Relaxed structures from a DFT study of these cases:
- an In vacancy with added H near the interface of amorphous Al2O3 on amorphous In3GaZn2O8
- an In vacancy near the interface of amorphous Al2O3 on amorphous In3GaZn2O8

They can include metastable forms and reference structures, such as a clean host or a free molecule. Learned potentials proposed many of the starting structures, and made any amorphous part.

A periodic cell (Al52Ga10In29O158Zn20, net moment 1 μB), relaxed in r2SCAN:
269
Lattice="11 0 0 0 11 0 0 0 26.1985" pbc="T T T"
O 0.367 10.127 0.207
In 8.31 3.506 0.314
O 7.53 9.453 0.26
In 2.539 3.765 0.611
O 5.584 7.116 0.625
Zn 3.561 0.382 0.779
Zn 6.888 0.198 0.855
O 9.247 5.195 1.005
Ga 5.739 5.226 1.06
In 3.503 7.466 1.107
In 9.392 9.15 1.123
O 5.954 3.176 1.164
O 1.349 7.773 1.19
O 3.856 5.22 1.419
In 0.101 6.075 1.433
Zn 0.039 2.502 1.581
O 9.175 2.275 1.723
O 3.277 9.713 1.741
O 3.288 2.076 1.924
Zn 1.338 9.745 1.965
O 1.033 4.03 2.284
O 5.83 0.12 2.485
O 0.852 0.857 2.544
O 9.396 7.527 2.454
O 8.824 10.566 2.587
Zn 8.449 5.736 2.693
In 5.317 2.145 2.829
O 6.516 5.62 2.786
O 3.947 7.298 3.171
Zn 4.113 5.215 3.406
Ga 10.325 0.162 3.47
Ga 2.321 1.584 3.47
Zn 8.848 2.772 3.537
O 0.54 6.566 3.633
O 0.222 9.499 3.632
In 4.277 9.507 3.579
O 7.148 2 3.964
O 9.416 4.545 4.033
O 4.701 3.566 4.244
Ga 10.149 7.776 4.158
In 7.253 10.723 4.193
O 3.533 0.423 4.291
In 0.626 4.487 4.326
Zn 2.294 7.175 4.267
O 6.127 8.947 4.265
O 10.028 1.531 4.613
In 6.402 6.904 4.581
O 2.644 5.343 4.803
O 1.767 2.621 4.893
O 8.501 7.165 5.071
O 2.925 8.755 5.224
Zn 1.151 9.53 5.386
O 8.794 10.181 5.633
In 6.326 2.886 5.675
O 6.821 5.027 5.747
O 10.809 8.162 5.917
O 6.314 0.53 6.008
Zn 4.284 0.528 6.076
In 3.187 3.934 6.13
In 8.949 5.052 6.082
O 0.097 4.909 6.316
O 5.135 6.956 6.305
In 9.182 1.067 6.483
Zn 1.223 1.649 6.537
O 4.503 2.413 6.637
O 8.175 2.986 6.747
In 8.824 8.453 6.932
O 1.203 10.723 6.861
Zn 0.373 6.639 7.082
In 3.843 8.294 7.144
Zn 5.843 5.538 7.366
O 10.663 2.007 7.529
O 4.278 10.316 7.62
O 2.114 2.972 7.707
O 9.364 6.481 7.677
O 1.757 7.838 7.895
In 6.412 10.784 8.027
O 4.184 4.806 8.118
O 7.149 8.774 8.171
Ga 0.95 9.556 8.247
O 8.36 0.601 8.368
In 4.007 2.657 8.718
O 10.181 9.257 8.795
O 5.952 1.788 8.887
In 7.791 2.81 8.86
O 6.835 4.849 8.878
In 0.372 3.119 9.102
Zn 8.602 5.684 9.273
O 4.227 8.065 9.289
O 9.442 3.924 9.677
O 3.208 1.17 9.931
Zn 2.38 7.531 9.854
O 1.768 9.76 9.896
In 3.896 10.182 9.923
In 9.298 0.101 10.143
In 4.852 5.328 10.194
In 6.524 8.306 10.209
O 5.992 10.372 10.17
Ga 10.208 8.138 10.341
O 10.821 1.45 10.4
O 1.823 3.833 10.365
O 8.601 7.262 10.425
O 0.613 7.015 10.588
Zn 1.488 0.569 10.702
O 4.647 3.317 10.716
O 7.972 1.683 10.85
Zn 5.965 1.601 10.893
O 3.167 6.258 11.067
O 6.167 6.517 11.16
Ga 3.005 2.898 11.541
O 9.936 9.595 11.525
In 9.3 2.919 11.829
In 1.351 5.402 11.825
O 3.83 9.805 12.047
Zn 7.914 6.353 12.08
O 2.095 1.503 12.303
O 10.901 3.989 12.412
O 6.602 8.875 12.437
O 8.055 4.521 12.557
O 5.334 1.333 12.685
O 3.006 4.334 12.774
Zn 5.486 10.421 12.818
O 10.032 1.431 13.331
Ga 9.966 9.03 13.297
O 8.657 7.659 13.41
Ga 0.875 1.393 13.637
In 2.62 9.165 13.553
O 0.642 8.311 13.707
Zn 4.133 5.435 13.871
O 0.899 5.646 14.012
O 3.596 7.321 14.038
O 5.678 4.154 14.117
Ga 5.771 2.299 14.152
Al 10.986 4.179 14.151
Al 7.57 4.279 14.232
O 1.41 10.827 14.407
O 7.613 2.489 14.475
In 7.061 8.441 14.541
O 6.215 10.336 14.648
O 0.956 2.85 14.764
O 9.434 9.963 14.808
O 9.458 4.486 14.993
Al 0.736 7.055 14.965
In 9.077 1.134 15.197
O 7.327 5.739 15.35
O 3.055 9.285 15.667
O 5.191 1.616 15.829
O 10.174 7.243 15.829
Al 3.657 7.571 15.886
O 5.638 7.651 15.949
O 4.073 5.723 15.986
Al 9.003 5.914 15.977
Al 1.8 10.456 16.121
Al 6.057 0.077 16.213
O 1.915 6.827 16.222
Al 9.746 8.962 16.273
O 2.933 3.456 16.427
Al 5.797 5.81 16.398
Al 1.238 2.608 16.545
O 8.064 8.511 16.596
O 7.735 0.422 16.73
O 10.359 2.025 16.698
Al 2.425 5.141 16.677
O 2.006 1.04 16.83
Al 4.506 2.862 16.935
O 0.297 9.67 16.888
O 0.581 4.281 17.084
O 5.763 4.131 17.212
Al 9.789 3.541 17.441
O 5.476 9.86 17.375
O 8.887 5.116 17.544
Al 6.542 8.289 17.47
O 8.047 2.845 17.872
O 3.863 7.739 17.869
O 6.634 6.389 17.966
Al 7.27 4.412 18.132
O 2.598 10.213 18.237
Al 7.893 1.178 18.324
O 4.215 1.942 18.405
O 2.525 5.29 18.445
Al 4.098 9.389 18.357
Al 0.837 9.591 18.63
Al 2.533 1.067 18.663
O 1.411 2.519 18.761
Al 2.7 6.946 18.931
Al 1.088 4.348 19.055
O 1.31 7.972 19.149
O 6.473 0.569 19.204
O 10.187 3.462 19.246
O 6.818 8.552 19.233
O 9.312 0.836 19.344
O 10.144 9.069 19.258
Al 10.876 1.81 19.524
O 0.022 5.722 19.504
O 0.771 0.167 19.552
Al 7.203 6.818 19.676
Al 5.049 1.515 19.936
O 7.49 4.72 19.889
Al 10.658 7.425 19.916
Al 9.417 5.026 20.014
O 8.907 6.803 20.055
O 4.534 9.358 20.157
Al 6.379 9.985 20.307
Al 9.472 10.32 20.264
O 3.34 0.864 20.391
O 3.426 6.782 20.531
O 5.868 2.837 20.928
O 1.848 4.274 20.866
O 5.92 6.397 20.857
O 7.97 10.186 21.099
O 0.432 1.88 21.267
Al 6.1 4.648 21.294
Al 4.809 7.765 21.29
Al 0.942 0.167 21.439
O 5.546 0.358 21.419
Al 3.777 10.476 21.495
Al 2.934 5.478 21.6
O 0.144 7.426 21.635
O 2.07 9.814 21.567
O 9.755 4.666 21.732
O 10.406 10.381 21.743
O 6.163 8.76 21.977
Al 1.379 3.074 22.068
O 4.351 4.568 22.191
Al 6.414 1.711 22.254
Al 1.697 8.14 22.401
Al 0.139 5.757 22.552
O 3.624 8.262 22.591
O 8.108 2.145 22.698
Al 7.566 9.493 22.668
O 7.144 4.778 22.815
O 1.918 6.299 22.777
Al 8.705 3.875 22.912
O 2.769 2.38 22.975
O 0.686 4.051 23.302
O 3.948 10.884 23.33
Al 10.474 9.989 23.447
O 0.98 0.403 23.458
Al 4.118 3.397 23.509
O 9.001 8.861 23.492
O 5.561 2.364 23.684
O 7.024 10.964 23.651
Al 2.618 0.856 23.887
O 0.749 8.786 23.885
O 10.136 5.961 23.989
O 5.012 6.394 24.09
Al 8.331 1.204 24.239
Al 6.557 5.709 24.234
Al 4.122 7.848 24.215
Al 5.367 10.734 24.386
Al 9.302 7.376 24.486
O 9.787 0.283 24.579
O 9.28 3.512 24.56
O 7.581 7.059 24.835
O 5.36 9.033 24.835
Al 10.98 4.084 24.9
O 3.993 3.391 25.289
Al 0.473 0.701 25.363
O 2.806 8.029 25.362
O 2.303 0.751 25.576
Al 5.662 2.576 25.607
O 6.575 4.554 25.577
O 7.428 1.748 25.664
Al 1.012 8.44 25.656
O 5.157 0.735 25.845
O 0.353 2.45 25.815
Al 6.551 8.156 25.823
O 10.243 7.837 25.897
O 1.037 5.031 25.983

A periodic cell (Al52Ga10In29O158Zn20, charge -3), relaxed in r2SCAN:
269
Lattice="11 0 0 0 11 0 0 0 26.1985" pbc="T T T"
O 7.523 9.434 0.241
O 0.379 10.116 0.178
In 8.305 3.492 0.3
In 2.541 3.763 0.606
O 5.574 7.106 0.607
Zn 6.897 0.191 0.846
Zn 3.55 0.386 0.772
O 9.249 5.184 0.987
O 5.94 3.154 1.138
Ga 5.74 5.214 1.06
In 3.494 7.457 1.094
In 9.378 9.12 1.138
O 1.336 7.754 1.158
O 3.855 5.217 1.405
In 0.112 6.041 1.449
Zn 0.035 2.484 1.573
O 9.165 2.278 1.718
O 3.275 9.707 1.722
O 3.275 2.078 1.891
Zn 1.336 9.739 1.954
O 1.024 4.031 2.261
O 5.841 0.122 2.453
O 0.854 0.852 2.543
O 9.428 7.492 2.45
O 8.839 10.554 2.575
Zn 8.468 5.703 2.706
In 5.32 2.131 2.83
O 6.538 5.628 2.753
O 3.939 7.293 3.147
Zn 4.139 5.222 3.418
Ga 10.333 0.14 3.493
Ga 2.332 1.6 3.466
Zn 8.858 2.759 3.553
O 0.576 6.554 3.627
O 0.236 9.483 3.617
In 4.293 9.508 3.57
O 7.151 1.997 3.957
O 9.449 4.532 4.035
O 3.597 0.465 4.244
O 4.742 3.577 4.189
Ga 10.168 7.747 4.175
O 6.17 8.947 4.18
In 7.271 10.738 4.222
In 0.663 4.475 4.34
Zn 2.325 7.174 4.309
O 9.997 1.504 4.616
In 6.445 6.912 4.605
O 2.676 5.338 4.817
O 1.771 2.637 4.867
O 8.535 7.167 5.069
O 2.965 8.783 5.196
Zn 1.176 9.508 5.39
In 6.335 2.922 5.678
O 6.856 5.038 5.719
O 8.816 10.176 5.65
O 10.835 8.15 5.909
O 6.359 0.553 6.019
Zn 4.311 0.598 6.064
In 8.972 5.033 6.111
In 3.184 4.042 6.278
O 0.135 4.935 6.314
O 5.18 7.004 6.288
In 9.18 1.056 6.542
Zn 1.253 1.643 6.519
O 4.512 2.47 6.612
O 8.174 2.995 6.766
O 1.176 10.72 6.837
In 8.854 8.47 7.003
Zn 0.399 6.655 7.12
In 3.936 8.356 7.166
Zn 5.893 5.574 7.394
O 10.663 2.06 7.462
O 4.294 10.398 7.577
O 2.147 2.928 7.719
O 9.386 6.471 7.681
O 1.822 7.859 7.842
O 4.207 4.819 8.108
In 6.431 10.827 8.07
O 7.189 8.825 8.231
Ga 0.962 9.549 8.229
O 8.402 0.611 8.467
In 4.029 2.689 8.759
O 10.207 9.198 8.766
O 5.988 1.858 8.866
In 7.827 2.859 8.91
O 6.898 4.875 8.924
In 0.4 3.055 9.067
Zn 8.63 5.723 9.325
O 4.359 8.193 9.258
O 9.527 3.954 9.732
Zn 2.44 7.578 9.824
O 1.771 9.777 9.86
In 3.908 10.199 9.95
O 3.243 1.183 9.966
In 4.92 5.361 10.227
O 5.997 10.503 10.182
In 9.231 0.139 10.334
Ga 10.245 8.127 10.343
O 10.819 1.445 10.421
O 1.837 3.679 10.384
In 6.544 8.397 10.351
O 0.624 6.987 10.54
O 8.63 7.277 10.474
Zn 1.503 0.561 10.695
O 4.673 3.343 10.748
Zn 5.992 1.61 10.907
O 8.001 1.8 10.922
O 3.211 6.274 10.944
O 6.184 6.563 11.255
Ga 3.079 2.832 11.648
In 1.513 5.337 11.649
O 10.014 9.552 11.586
In 9.428 3.072 11.844
O 3.734 9.803 12.038
Zn 7.932 6.365 12.132
O 2.074 1.434 12.324
O 6.79 9.076 12.374
O 10.92 4.355 12.597
O 8.057 4.508 12.594
O 5.243 1.38 12.677
Zn 5.444 10.422 12.777
O 2.878 4.2 12.882
O 9.999 1.467 13.264
Ga 9.971 8.85 13.331
In 2.57 9.079 13.508
Ga 0.832 1.313 13.615
O 8.737 7.461 13.587
Zn 4.01 5.372 13.842
O 0.632 8.074 13.794
O 5.657 4.151 14.149
O 3.452 7.268 14.073
Ga 5.729 2.295 14.151
Al 0.098 4.19 14.328
Al 7.55 4.246 14.252
In 7.061 8.498 14.389
O 1.28 10.708 14.366
O 7.578 2.463 14.514
O 6.161 10.35 14.647
O 0.854 2.691 14.818
O 9.431 9.91 14.785
O 1.227 5.381 14.907
O 9.494 4.456 15.072
In 9.056 1.098 15.153
Al 0.809 7.041 15.238
O 7.319 5.641 15.417
O 3.075 9.322 15.647
O 5.149 1.617 15.841
Al 3.68 7.595 15.879
O 5.632 7.622 15.866
O 4.008 5.713 15.963
Al 8.988 5.897 16.011
O 10.197 7.209 15.999
Al 1.75 10.411 16.059
Al 6.024 0.077 16.193
Al 5.739 5.769 16.341
Al 9.698 8.937 16.284
O 2.846 3.408 16.425
Al 2.31 5.132 16.492
O 1.976 7.043 16.549
Al 1.178 2.53 16.59
O 8.024 8.496 16.581
O 7.708 0.398 16.714
O 1.969 0.962 16.831
O 10.274 1.922 16.754
Al 4.428 2.856 16.927
O 0.27 9.647 16.883
O 5.68 4.117 17.227
O 0.459 4.16 17.163
Al 9.721 3.487 17.435
Al 6.484 8.261 17.408
O 5.456 9.866 17.361
O 8.856 5.092 17.602
O 7.969 2.83 17.863
O 6.591 6.363 17.936
O 3.988 7.734 17.884
Al 7.206 4.41 18.104
Al 7.862 1.155 18.296
O 2.465 5.227 18.336
O 2.58 10.173 18.301
O 4.167 1.91 18.399
Al 4.098 9.386 18.351
Al 0.812 9.554 18.616
Al 2.506 1.02 18.653
Al 2.64 6.918 18.708
O 1.367 2.447 18.758
Al 1.058 4.308 18.986
O 1.276 7.941 19.149
O 6.444 0.555 19.202
O 6.779 8.537 19.198
O 10.106 9.033 19.239
O 9.258 0.802 19.349
O 10.106 3.401 19.268
Al 10.824 1.773 19.514
O 10.997 5.674 19.512
O 0.707 0.117 19.56
Al 7.165 6.808 19.627
Al 5.016 1.499 19.919
O 7.429 4.697 19.875
Al 10.629 7.386 19.884
Al 9.37 4.989 19.957
O 8.869 6.772 20.015
O 4.518 9.366 20.155
Al 9.452 10.285 20.248
Al 6.359 9.965 20.278
O 3.305 0.855 20.404
O 3.382 6.765 20.398
O 1.841 4.215 20.803
O 5.889 6.392 20.827
O 5.828 2.825 20.91
O 7.946 10.141 21.084
Al 4.751 7.744 21.205
O 0.405 1.847 21.264
Al 6.07 4.645 21.253
Al 0.914 0.137 21.423
O 5.526 0.348 21.418
Al 2.901 5.468 21.474
Al 3.755 10.464 21.482
O 0.078 7.423 21.616
O 2.05 9.792 21.565
O 9.697 4.664 21.707
O 10.376 10.358 21.741
Al 1.365 3.055 22.03
O 6.117 8.729 21.963
O 4.314 4.573 22.141
Al 6.378 1.714 22.23
Al 1.661 8.104 22.351
Al 0.092 5.737 22.498
O 3.591 8.193 22.55
Al 7.527 9.452 22.646
O 8.076 2.119 22.686
O 1.878 6.259 22.676
O 7.104 4.756 22.793
Al 8.668 3.855 22.885
O 2.752 2.376 22.961
O 0.648 4.027 23.259
O 3.92 10.856 23.32
Al 10.448 9.954 23.436
O 0.967 0.379 23.457
Al 4.094 3.416 23.479
O 8.97 8.834 23.473
O 7.002 10.923 23.645
O 5.536 2.369 23.66
Al 2.604 0.854 23.873
O 0.728 8.751 23.859
O 10.142 5.957 23.973
O 4.98 6.347 24.102
Al 8.298 1.159 24.216
Al 6.536 5.685 24.219
Al 4.102 7.812 24.178
Al 5.344 10.704 24.369
O 9.251 3.529 24.534
Al 9.287 7.358 24.471
O 9.764 0.255 24.559
O 7.562 7.038 24.811
O 5.342 9.001 24.806
Al 10.961 4.08 24.869
Al 0.459 0.689 25.341
O 3.98 3.397 25.262
O 2.794 8.01 25.334
O 2.293 0.774 25.564
O 7.418 1.729 25.64
Al 5.643 2.567 25.587
O 6.573 4.538 25.564
Al 0.997 8.425 25.636
O 5.138 0.722 25.811
O 0.301 2.433 25.79
Al 6.538 8.14 25.805
O 10.217 7.846 25.875
O 1.032 5.01 25.954

A periodic cell (Al52Ga10In29O158Zn20, net moment 1 μB), relaxed in r2SCAN:
269
Lattice="11 0 0 0 11 0 0 0 26.1985" pbc="T T T"
O 0.366 10.136 0.208
In 8.311 3.507 0.303
O 7.523 9.45 0.255
In 2.541 3.763 0.615
O 5.587 7.114 0.636
Zn 6.887 0.2 0.844
Zn 3.558 0.395 0.782
O 9.26 5.186 1.006
Ga 5.738 5.225 1.067
In 3.505 7.47 1.107
In 9.398 9.17 1.093
O 5.956 3.179 1.169
O 1.354 7.786 1.186
O 3.856 5.219 1.437
In 0.109 6.083 1.423
Zn 0.044 2.492 1.583
O 9.174 2.276 1.714
O 3.284 9.723 1.747
O 3.292 2.079 1.944
Zn 1.344 9.761 1.958
O 1.042 4.014 2.293
O 9.434 7.527 2.412
O 5.843 0.151 2.482
O 0.865 0.849 2.563
O 8.831 10.581 2.56
Zn 8.458 5.756 2.679
In 5.318 2.162 2.839
O 6.531 5.619 2.793
O 3.947 7.304 3.177
Zn 4.09 5.218 3.427
Ga 10.316 0.162 3.473
Ga 2.327 1.591 3.495
Zn 8.84 2.796 3.51
O 0.574 6.558 3.625
O 0.223 9.499 3.628
In 4.276 9.516 3.584
O 7.151 2.026 3.999
O 9.427 4.556 4.034
Ga 10.194 7.777 4.106
O 6.148 8.97 4.219
In 7.252 10.746 4.163
O 3.564 0.444 4.314
O 4.708 3.581 4.263
In 0.643 4.479 4.329
Zn 2.32 7.173 4.304
O 10.056 1.581 4.578
In 6.389 6.929 4.555
O 2.641 5.332 4.845
O 1.775 2.624 4.926
O 8.528 7.171 5.005
O 2.901 8.8 5.219
Zn 1.135 9.567 5.385
O 8.874 10.219 5.521
In 6.313 2.967 5.675
O 6.835 5.087 5.813
O 10.84 8.143 5.898
O 6.35 0.517 6.037
Zn 4.322 0.539 6.096
In 8.966 5.082 6.058
In 3.17 3.932 6.205
O 5.018 7.003 6.17
O 0.115 4.907 6.331
In 9.185 1.088 6.41
Zn 1.177 1.654 6.559
O 4.54 2.412 6.671
O 8.134 3.005 6.779
In 8.877 8.46 6.792
O 1.173 10.725 6.89
Zn 0.399 6.638 7.092
In 3.823 8.323 7.132
Zn 5.789 5.708 7.349
O 10.578 2.058 7.549
O 9.366 6.494 7.661
O 4.288 10.333 7.7
O 2.155 2.876 7.776
O 1.781 7.839 7.921
O 7.147 8.761 7.864
In 6.44 10.765 8.032
O 4.212 4.78 8.108
O 8.426 0.492 8.339
Ga 0.996 9.554 8.272
In 4.089 2.682 8.742
In 8.036 2.564 8.838
O 10.235 9.249 8.834
O 6.063 1.829 8.993
In 0.43 3.103 9.094
O 6.586 5.908 9.136
Zn 8.62 5.669 9.236
O 4.29 7.926 9.279
O 9.399 3.931 9.669
In 6.576 8.027 9.759
Zn 2.366 7.595 9.942
O 1.899 9.773 9.894
In 4.042 10.148 9.998
In 9.397 0.039 10.124
O 3.412 1.223 10.108
In 4.707 5.54 10.141
O 6.145 10.074 10.139
O 10.913 1.415 10.362
O 1.873 3.831 10.402
O 8.587 7.255 10.419
Ga 10.207 8.126 10.367
O 0.58 6.96 10.55
Zn 1.6 0.572 10.723
O 4.713 3.506 10.728
O 8.043 1.616 10.871
Zn 6.043 1.895 10.997
O 3.156 6.324 11.286
Ga 3.104 2.848 11.533
O 9.952 9.597 11.519
O 6.088 6.757 11.631
In 1.296 5.371 11.801
In 9.299 2.86 11.909
Zn 8.052 6.355 12.109
O 3.818 9.856 12.108
O 2.13 1.512 12.353
O 10.905 3.934 12.435
O 8.048 4.516 12.516
O 5.321 1.572 12.745
O 3.099 4.309 12.815
O 5.545 7.14 12.96
Zn 5.197 10.682 13.056
O 10.058 1.383 13.327
O 8.496 7.853 13.258
Ga 9.884 9.095 13.319
Zn 3.922 5.999 13.394
O 0.558 8.405 13.603
In 2.478 9.369 13.578
Ga 0.883 1.444 13.667
O 0.898 5.667 13.932
Al 0.008 4.213 14.175
Al 7.725 4.322 14.247
O 2.904 7.426 14.153
Ga 5.842 2.418 14.28
O 7.707 2.502 14.406
O 5.815 4.263 14.379
In 6.912 8.161 14.516
O 1.385 10.912 14.518
O 6.235 10.186 14.55
O 0.958 2.884 14.796
Al 0.96 7.137 14.838
O 9.439 10.011 14.853
O 9.475 4.538 14.969
In 9.113 1.117 15.225
O 7.42 5.855 15.259
O 10.255 7.285 15.677
O 3.072 9.344 15.726
O 5.216 1.547 15.831
Al 5.635 5.479 15.834
O 3.881 5.696 15.757
O 5.515 7.468 15.905
Al 9.06 6.019 15.983
Al 3.526 7.551 15.961
Al 9.741 8.923 16.244
Al 1.796 10.46 16.232
Al 6.088 10.959 16.159
O 1.804 6.827 16.367
O 2.915 3.421 16.472
O 8.049 8.359 16.535
Al 1.218 2.614 16.596
O 7.719 0.416 16.707
O 10.332 2.05 16.707
Al 2.377 5.121 16.669
O 1.973 1.052 16.896
O 0.272 9.662 16.925
Al 4.479 2.811 16.957
O 5.706 4.14 17.11
O 0.562 4.279 17.095
O 5.492 9.746 17.299
Al 6.51 8.085 17.448
Al 9.74 3.561 17.461
O 8.895 5.151 17.504
O 7.976 2.903 17.836
O 3.83 7.716 17.87
Al 7.204 4.548 18.078
O 6.679 6.352 18.05
Al 7.847 1.22 18.299
Al 4.101 9.372 18.322
O 2.585 10.201 18.251
O 4.193 1.919 18.43
O 2.523 5.26 18.451
Al 2.499 1.062 18.711
Al 0.81 9.571 18.664
O 1.38 2.527 18.793
Al 2.667 6.923 18.928
Al 1.077 4.354 19.069
O 6.441 0.559 19.172
O 1.295 7.964 19.198
O 6.805 8.544 19.211
O 9.277 0.849 19.321
O 10.141 3.461 19.252
O 10.124 9.06 19.289
Al 10.841 1.819 19.539
O 10.998 5.714 19.52
O 0.749 0.171 19.56
Al 7.206 6.833 19.714
O 7.488 4.691 19.893
Al 5.034 1.499 19.953
Al 9.387 5.013 20.041
Al 10.639 7.415 19.95
O 8.9 6.796 20.123
O 4.522 9.356 20.133
Al 6.369 9.973 20.273
Al 9.45 10.337 20.256
O 3.311 0.859 20.421
O 3.423 6.771 20.523
O 5.857 2.819 20.937
O 1.835 4.279 20.88
O 5.922 6.389 20.887
O 7.949 10.194 21.087
O 0.411 1.885 21.279
Al 6.113 4.633 21.281
Al 4.803 7.757 21.272
Al 0.929 0.172 21.449
O 5.535 0.344 21.411
Al 3.765 10.45 21.498
Al 2.939 5.474 21.603
O 2.048 9.809 21.57
O 0.132 7.415 21.665
O 10.382 10.399 21.745
O 9.758 4.649 21.753
O 6.153 8.754 21.964
Al 1.374 3.072 22.076
O 4.351 4.56 22.195
Al 6.405 1.693 22.257
Al 1.691 8.136 22.4
Al 0.148 5.745 22.563
O 3.625 8.271 22.578
O 8.101 2.13 22.7
Al 7.554 9.488 22.652
O 7.141 4.761 22.819
O 1.929 6.302 22.784
Al 8.696 3.856 22.913
O 2.767 2.376 22.978
O 0.7 4.051 23.318
O 3.941 10.876 23.333
Al 10.46 9.984 23.442
O 0.973 0.409 23.461
Al 4.116 3.392 23.509
O 8.99 8.853 23.482
O 7.014 10.957 23.646
O 5.555 2.351 23.689
Al 2.616 0.854 23.887
O 0.747 8.795 23.883
O 10.155 5.949 24.014
O 5.007 6.394 24.103
Al 8.322 1.19 24.238
Al 6.551 5.702 24.228
Al 4.118 7.849 24.204
Al 5.36 10.729 24.387
Al 9.303 7.368 24.478
O 9.779 0.273 24.583
O 9.279 3.508 24.56
O 7.582 7.048 24.834
O 5.359 9.028 24.833
Al 10.973 4.105 24.904
O 3.993 3.39 25.294
Al 0.468 0.709 25.355
O 2.808 8.035 25.359
O 2.3 0.756 25.578
Al 5.659 2.574 25.608
O 6.572 4.552 25.579
Al 1.016 8.447 25.649
O 7.425 1.744 25.663
O 5.154 0.732 25.848
O 0.348 2.455 25.819
Al 6.549 8.147 25.817
O 10.247 7.845 25.882
O 1.046 5.034 25.992
